Relaxed surfaces of La2Au5Ge3 (Ibam)

Miller indices refer to the conventional cell with roughly a = 10.5 Å, b = 13.0 Å, c = 6.4 Å. A slab's termination, or an adsorbate's site, needn't be the most stable one. Unless it was free, the lattice is the bulk crystal's, which may come from another functional.

A (120) slab with OH added as an adsorbate (Au40Ge24HLa16O), relaxed in r2SCAN with the first 40 atoms held:
82
Lattice="6.3609 0 0 0 24.4327 0 0 0 25.3525" pbc="T T F"
Ge 0 21.267 6.519
Ge 0 15.247 6.607
Au 0 2.976 7.022
Ge 1.891 11.16 7.05
Ge 4.47 11.16 7.05
Au 0 9.42 7.056
Au 1.739 16.913 7.24
Au 4.622 16.913 7.24
Au 1.711 22.941 7.328
Au 4.65 22.941 7.328
La 3.18 20.093 7.399
Au 1.724 5.065 7.482
Au 4.637 5.065 7.482
La 3.18 8.094 7.535
Au 0 12.922 7.486
La 3.18 14.108 7.493
Ge 0 0.571 7.563
La 3.18 1.894 7.588
Ge 0 7.009 7.73
Au 0 19.161 7.894
Au 3.18 10.924 9.348
Ge 3.18 23.299 9.43
Ge 3.18 4.828 9.605
Au 3.18 17.183 9.63
Au 1.385 0.653 9.866
Au 4.976 0.653 9.866
Au 1.456 6.789 10.044
Au 4.905 6.789 10.044
La 0 15.98 10.037
Ge 1.542 19.101 10.019
Ge 4.819 19.101 10.019
La 0 3.75 10.09
Au 1.428 12.969 10.067
Au 4.933 12.969 10.067
La 0 9.841 10.195
La 0 21.995 10.208
Au 3.18 21.066 10.526
Ge 3.18 8.789 10.621
Ge 3.18 14.856 10.607
Au 3.18 2.613 10.807
Au 0 18.783 12.031
Ge 0 6.592 12.227
Ge 0 12.635 12.229
Au 0 0.398 12.319
La 3.181 23.911 12.605
La 3.18 11.586 12.653
Ge 1.64 2.361 12.839
Ge 4.723 2.362 12.837
La 3.181 5.461 12.817
Au 1.757 8.47 12.783
Au 4.604 8.469 12.783
Au 1.726 14.638 12.795
Au 4.635 14.638 12.795
La 3.181 17.7 12.778
Au 1.747 20.772 12.998
Au 4.616 20.773 12.999
Au 0.001 4.278 13.225
Ge 0 16.571 13.235
Au 6.36 10.5 13.521
Ge 0.002 22.613 13.46
Au 3.182 2.321 14.966
Ge 3.181 14.395 15.088
Ge 3.181 20.74 15.14
La 0.001 7.339 15.337
La -0.001 13.304 15.317
La 0.001 1.36 15.419
Au 3.181 8.492 15.364
Au 1.431 16.283 15.394
Au 4.93 16.284 15.394
Au 1.65 22.999 15.411
Au 4.713 23.001 15.41
Au 1.444 4.559 15.614
Au 4.918 4.56 15.613
La 0 19.47 15.614
Ge 1.283 10.264 15.835
Ge 5.075 10.267 15.834
Au 3.177 11.995 15.797
Au 3.18 18.358 15.846
Ge 3.18 6.191 16.326
Ge 3.181 0.3 16.454
O 0.003 20.225 17.558
H 0.009 20.729 18.373

A (120) slab with OH added as an adsorbate (Au40Ge24HLa16O), relaxed in r2SCAN with the first 40 atoms held:
82
Lattice="6.3609 0 0 0 24.4327 0 0 0 25.3525" pbc="T T F"
Ge 0 21.267 6.519
Ge 0 15.247 6.607
Au 0 2.976 7.022
Ge 1.891 11.16 7.05
Ge 4.47 11.16 7.05
Au 0 9.42 7.056
Au 1.739 16.913 7.24
Au 4.622 16.913 7.24
Au 1.711 22.941 7.328
Au 4.65 22.941 7.328
La 3.18 20.093 7.399
Au 1.724 5.065 7.482
Au 4.637 5.065 7.482
La 3.18 8.094 7.535
Au 0 12.922 7.486
La 3.18 14.108 7.493
Ge 0 0.571 7.563
La 3.18 1.894 7.588
Ge 0 7.009 7.73
Au 0 19.161 7.894
Au 3.18 10.924 9.348
Ge 3.18 23.299 9.43
Ge 3.18 4.828 9.605
Au 3.18 17.183 9.63
Au 1.385 0.653 9.866
Au 4.976 0.653 9.866
Au 1.456 6.789 10.044
Au 4.905 6.789 10.044
La 0 15.98 10.037
Ge 1.542 19.101 10.019
Ge 4.819 19.101 10.019
La 0 3.75 10.09
Au 1.428 12.969 10.067
Au 4.933 12.969 10.067
La 0 9.841 10.195
La 0 21.995 10.208
Au 3.18 21.066 10.526
Ge 3.18 8.789 10.621
Ge 3.18 14.856 10.607
Au 3.18 2.613 10.807
Au 6.36 18.795 12.045
Ge 6.36 6.573 12.231
Ge 0.001 12.651 12.232
Au 0.001 0.358 12.335
La 3.182 23.879 12.643
La 3.181 11.58 12.658
Ge 1.59 2.348 12.821
Ge 4.772 2.346 12.818
La 3.178 5.471 12.828
Au 1.759 8.463 12.783
Au 4.603 8.467 12.785
Au 1.734 14.643 12.804
Au 4.627 14.641 12.804
La 3.182 17.682 12.767
Au 1.792 20.762 12.978
Au 4.575 20.774 12.978
Ge 0.001 16.57 13.237
Au 6.358 4.276 13.318
Ge 0.008 22.554 13.416
Au 0 10.506 13.512
Au 3.183 2.218 14.882
Ge 3.178 14.433 15.111
Ge 3.182 20.832 15.249
La 0.001 7.394 15.304
La 0.005 13.359 15.315
La 0.003 19.488 15.26
Au 3.173 8.551 15.38
Au 1.449 16.375 15.386
Au 4.912 16.364 15.384
Au 1.638 4.659 15.536
Au 4.731 4.659 15.539
Au 1.482 22.871 15.518
Au 4.89 22.875 15.513
La 0 1.402 15.712
Ge 1.275 10.332 15.834
Ge 5.096 10.314 15.842
Au 3.199 12.021 15.792
Au 3.187 18.443 15.853
Ge 3.187 0.132 16.285
Ge 3.18 6.35 16.551
O 6.346 2.655 17.414
H 6.336 3.262 18.156
